Relaxed structures from a DFT study of these cases:
- F in place of one Ru atom in the top plane of the Ru(0001) surface
- F in place of one Ru atom 2.1 Å below the Ru(0001) surface
- F in place of one Ru atom 4.2 Å below the Ru(0001) surface

They can include metastable forms, forms that only their symmetry keeps from distorting, and reference structures, such as a clean host or a free molecule. Many lattices were held, and may come from another functional. Learned potentials proposed many of the starting structures, and made any amorphous part.

A slab (1 F and 53 Ru atoms), relaxed in rev-vdW-DF2 with the first 18 atoms held:
54
Lattice="8.127 0 0 -4.0635 7.0382 0 0 0 24.2" pbc="T T F"
Ru 0 1.564 5.5
Ru 2.709 1.564 5.5
Ru 5.418 1.564 5.5
Ru -1.355 3.91 5.5
Ru 1.354 3.91 5.5
Ru 4.064 3.91 5.5
Ru -2.709 6.256 5.5
Ru 0 6.256 5.5
Ru 2.709 6.256 5.5
Ru 1.355 0.782 7.637
Ru 4.064 0.782 7.637
Ru 6.772 0.782 7.637
Ru 0 3.128 7.637
Ru 2.709 3.128 7.637
Ru 5.418 3.128 7.637
Ru -1.355 5.474 7.637
Ru 1.355 5.474 7.637
Ru 4.064 5.474 7.637
Ru -1.354 3.91 9.746
Ru 0 1.564 9.767
Ru 2.707 1.563 9.766
Ru 5.416 1.566 9.752
Ru 1.354 3.906 9.754
Ru 4.064 3.908 9.752
Ru -2.709 6.256 9.767
Ru -0.004 6.258 9.754
Ru 2.709 6.256 9.751
Ru 1.346 0.777 11.933
Ru 4.07 0.78 11.919
Ru 6.763 0.782 11.913
Ru -0.007 3.131 11.918
Ru 2.711 3.134 11.919
Ru 5.415 3.126 11.933
Ru -1.355 5.467 11.918
Ru 1.352 5.472 11.917
Ru 4.06 5.466 11.914
Ru 2.715 1.568 14.046
Ru -1.378 3.897 14.038
Ru 2.703 6.252 14.048
Ru -0.002 1.572 14.066
Ru 5.418 1.599 14.069
Ru 1.349 3.9 14.054
Ru 4.095 3.893 14.07
Ru -2.703 6.25 14.066
Ru -0.012 6.256 14.054
Ru 4.041 0.727 16.088
Ru 6.785 0.719 16.091
Ru 1.352 0.781 16.112
Ru 0.072 3.099 16.145
Ru 2.651 3.136 16.088
Ru 1.375 5.486 16.079
Ru 4.016 5.516 16.091
Ru -1.344 5.55 16.145
F -1.284 3.951 17.5

A slab (1 F and 53 Ru atoms), relaxed in rev-vdW-DF2 with the first 18 atoms held:
54
Lattice="8.127 0 0 -4.0635 7.0382 0 0 0 24.2" pbc="T T F"
Ru 0 1.564 5.5
Ru 2.709 1.564 5.5
Ru 5.418 1.564 5.5
Ru -1.355 3.91 5.5
Ru 1.354 3.91 5.5
Ru 4.064 3.91 5.5
Ru -2.709 6.256 5.5
Ru 0 6.256 5.5
Ru 2.709 6.256 5.5
Ru 1.355 0.782 7.637
Ru 4.064 0.782 7.637
Ru 6.772 0.782 7.637
Ru 0 3.128 7.637
Ru 2.709 3.128 7.637
Ru 5.418 3.128 7.637
Ru -1.355 5.474 7.637
Ru 1.355 5.474 7.637
Ru 4.064 5.474 7.637
Ru 1.355 3.906 9.749
Ru 0.001 1.562 9.766
Ru 2.708 1.562 9.766
Ru 5.418 1.566 9.752
Ru -1.356 3.911 9.754
Ru 4.066 3.911 9.754
Ru -2.709 6.253 9.766
Ru -0.002 6.256 9.754
Ru 2.711 6.257 9.754
Ru 1.355 0.779 11.929
Ru 4.073 0.784 11.911
Ru 6.764 0.784 11.911
Ru -0.009 3.129 11.916
Ru 2.719 3.129 11.916
Ru 5.419 3.123 11.935
Ru -1.352 5.468 11.924
Ru 1.355 5.462 11.913
Ru 4.061 5.468 11.924
Ru 1.355 3.901 14.038
Ru 0.006 6.25 14.047
Ru 2.704 6.25 14.046
Ru -0.009 1.559 14.054
Ru 2.72 1.56 14.054
Ru 5.419 1.587 14.081
Ru -1.38 3.9 14.069
Ru 4.091 3.9 14.068
Ru -2.708 6.249 14.059
Ru 4.041 0.704 16.089
Ru 6.798 0.703 16.089
Ru 1.356 0.822 16.115
Ru 0.066 3.118 16.086
Ru 2.645 3.119 16.086
Ru 1.355 5.443 16.075
Ru -1.323 5.516 16.145
Ru 4.034 5.515 16.144
F -2.708 4.699 17.518

A slab (1 F and 53 Ru atoms), relaxed in rev-vdW-DF2 with the first 18 atoms held:
54
Lattice="8.127 0 0 -4.0635 7.0382 0 0 0 24.2" pbc="T T F"
Ru 0 1.564 5.5
Ru 2.709 1.564 5.5
Ru 5.418 1.564 5.5
Ru -1.355 3.91 5.5
Ru 1.354 3.91 5.5
Ru 4.064 3.91 5.5
Ru -2.709 6.256 5.5
Ru 0 6.256 5.5
Ru 2.709 6.256 5.5
Ru 1.355 0.782 7.637
Ru 4.064 0.782 7.637
Ru 6.772 0.782 7.637
Ru 0 3.128 7.637
Ru 2.709 3.128 7.637
Ru 5.418 3.128 7.637
Ru -1.355 5.474 7.637
Ru 1.355 5.474 7.637
Ru 4.064 5.474 7.637
Ru -2.709 6.256 9.736
Ru 0.001 1.56 9.757
Ru 2.708 1.56 9.758
Ru 5.418 1.564 9.768
Ru -1.357 3.913 9.757
Ru 1.355 3.91 9.758
Ru 4.065 3.913 9.758
Ru -0.004 6.256 9.757
Ru 2.712 6.256 9.758
Ru 1.355 0.777 11.916
Ru 4.013 0.752 11.903
Ru 6.822 0.752 11.903
Ru -0.004 3.125 11.923
Ru 2.713 3.125 11.923
Ru 5.418 3.185 11.903
Ru -1.359 5.476 11.916
Ru 1.354 5.478 11.923
Ru 4.067 5.475 11.916
F 5.418 1.563 13.353
Ru 0.044 1.562 14.071
Ru 2.664 1.563 14.071
Ru -1.333 3.947 14.071
Ru 1.353 3.909 14.064
Ru 4.041 3.947 14.071
Ru -0.023 6.217 14.071
Ru 2.731 6.216 14.071
Ru -2.709 6.255 14.089
Ru 4.082 0.792 16.049
Ru 6.753 0.791 16.048
Ru 5.417 3.105 16.048
Ru 1.354 0.78 16.149
Ru 0.006 3.13 16.112
Ru 2.701 3.131 16.112
Ru 1.355 5.465 16.112
Ru 4.064 5.473 16.149
Ru -1.355 5.473 16.15

A slab (1 F and 53 Ru atoms), relaxed in rev-vdW-DF2 with the first 18 atoms held:
54
Lattice="8.127 0 0 -4.0635 7.0382 0 0 0 24.2" pbc="T T F"
Ru 0 1.564 5.5
Ru 2.709 1.564 5.5
Ru 5.418 1.564 5.5
Ru -1.355 3.91 5.5
Ru 1.354 3.91 5.5
Ru 4.064 3.91 5.5
Ru -2.709 6.256 5.5
Ru 0 6.256 5.5
Ru 2.709 6.256 5.5
Ru 1.355 0.782 7.637
Ru 4.064 0.782 7.637
Ru 6.772 0.782 7.637
Ru 0 3.128 7.637
Ru 2.709 3.128 7.637
Ru 5.418 3.128 7.637
Ru -1.355 5.474 7.637
Ru 1.355 5.474 7.637
Ru 4.064 5.474 7.637
Ru -0.003 1.561 9.751
Ru 2.713 1.561 9.751
Ru 5.418 1.564 9.783
Ru -1.359 3.909 9.751
Ru 1.355 3.91 9.76
Ru 4.068 3.909 9.751
Ru -2.709 6.256 9.755
Ru -0.001 6.261 9.751
Ru 2.71 6.261 9.751
Ru 1.355 0.778 11.904
Ru 4.083 0.793 11.928
Ru 6.754 0.793 11.928
Ru -0.003 3.126 11.905
Ru 2.713 3.126 11.904
Ru 5.418 3.107 11.928
Ru -1.358 5.476 11.904
Ru 1.355 5.478 11.905
Ru 4.068 5.476 11.904
Ru 0.037 1.566 14.037
Ru 2.674 1.567 14.037
Ru -1.333 3.94 14.037
Ru 1.356 3.91 14.048
Ru 4.044 3.94 14.036
Ru -0.015 6.223 14.037
Ru 2.726 6.224 14.037
Ru -2.708 6.256 14.065
F 5.419 1.564 14.982
Ru 3.899 0.686 16.149
Ru 6.939 0.687 16.149
Ru 1.356 0.797 16.13
Ru 0.023 3.14 16.089
Ru 2.69 3.14 16.089
Ru 5.42 3.319 16.149
Ru 1.356 5.45 16.089
Ru -1.34 5.467 16.13
Ru 4.052 5.467 16.13

A slab (1 F and 53 Ru atoms), relaxed in rev-vdW-DF2 with the first 18 atoms held:
54
Lattice="8.127 0 0 -4.0635 7.0382 0 0 0 24.2" pbc="T T F"
Ru 0 1.564 5.5
Ru 2.709 1.564 5.5
Ru 5.418 1.564 5.5
Ru -1.355 3.91 5.5
Ru 1.354 3.91 5.5
Ru 4.064 3.91 5.5
Ru -2.709 6.256 5.5
Ru 0 6.256 5.5
Ru 2.709 6.256 5.5
Ru 1.355 0.782 7.637
Ru 4.064 0.782 7.637
Ru 6.772 0.782 7.637
Ru 0 3.128 7.637
Ru 2.709 3.128 7.637
Ru 5.418 3.128 7.637
Ru -1.355 5.474 7.637
Ru 1.355 5.474 7.637
Ru 4.064 5.474 7.637
Ru 2.709 1.567 9.733
Ru -1.355 3.914 9.743
Ru 1.345 3.89 9.725
Ru 4.073 3.89 9.725
Ru -2.702 6.261 9.745
Ru -0.008 6.261 9.745
Ru 0.006 1.565 9.756
Ru 5.412 1.565 9.756
Ru 2.709 6.242 9.76
F 2.708 3.771 11.789
Ru 1.342 0.763 11.928
Ru 4.074 0.763 11.928
Ru 6.772 0.792 11.925
Ru -0.061 3.124 11.93
Ru 5.478 3.124 11.93
Ru -1.356 5.489 11.931
Ru 1.297 5.519 11.934
Ru 4.119 5.519 11.934
Ru 0.006 1.573 14.056
Ru 2.708 1.6 14.08
Ru 5.409 1.573 14.056
Ru -1.356 3.925 14.078
Ru 1.35 3.897 14.097
Ru 4.064 3.897 14.097
Ru -2.7 6.269 14.079
Ru -0.012 6.27 14.079
Ru 2.708 6.251 14.058
Ru 1.36 0.798 16.123
Ru 4.055 0.798 16.123
Ru 6.771 0.789 16.113
Ru 0.01 3.142 16.12
Ru 2.707 3.137 16.138
Ru 5.404 3.143 16.12
Ru -1.356 5.487 16.13
Ru 1.356 5.481 16.12
Ru 4.059 5.48 16.12

A slab (1 F and 53 Ru atoms), relaxed in rev-vdW-DF2 with the first 18 atoms held:
54
Lattice="8.127 0 0 -4.0635 7.0382 0 0 0 24.2" pbc="T T F"
Ru 0 1.564 5.5
Ru 2.709 1.564 5.5
Ru 5.418 1.564 5.5
Ru -1.355 3.91 5.5
Ru 1.354 3.91 5.5
Ru 4.064 3.91 5.5
Ru -2.709 6.256 5.5
Ru 0 6.256 5.5
Ru 2.709 6.256 5.5
Ru 1.355 0.782 7.637
Ru 4.064 0.782 7.637
Ru 6.772 0.782 7.637
Ru 0 3.128 7.637
Ru 2.709 3.128 7.637
Ru 5.418 3.128 7.637
Ru -1.355 5.474 7.637
Ru 1.355 5.474 7.637
Ru 4.064 5.474 7.637
Ru 2.719 1.563 9.728
Ru -1.365 3.916 9.748
Ru 1.364 3.904 9.722
Ru 4.07 3.901 9.728
Ru -2.709 6.256 9.744
Ru -0.011 6.262 9.748
Ru 0.008 1.568 9.76
Ru 5.408 1.57 9.757
Ru 2.71 6.247 9.76
F 2.187 3.439 11.742
Ru 1.326 0.741 11.933
Ru 4.065 0.767 11.93
Ru 6.758 0.791 11.927
Ru -0.091 3.136 11.939
Ru 5.433 3.135 11.93
Ru -1.381 5.49 11.934
Ru 4.087 5.521 11.933
Ru 1.302 5.55 11.939
Ru -0.006 1.578 14.061
Ru 2.694 1.602 14.084
Ru 5.392 1.58 14.058
Ru -1.384 3.929 14.078
Ru 1.336 3.922 14.113
Ru 4.025 3.906 14.084
Ru -2.723 6.266 14.087
Ru -0.031 6.274 14.078
Ru 2.695 6.256 14.062
Ru 1.341 0.805 16.123
Ru 4.035 0.804 16.122
Ru 6.75 0.797 16.115
Ru -0.015 3.146 16.126
Ru 2.689 3.14 16.141
Ru 5.386 3.143 16.122
Ru -1.374 5.487 16.133
Ru 1.332 5.481 16.126
Ru 4.038 5.476 16.124
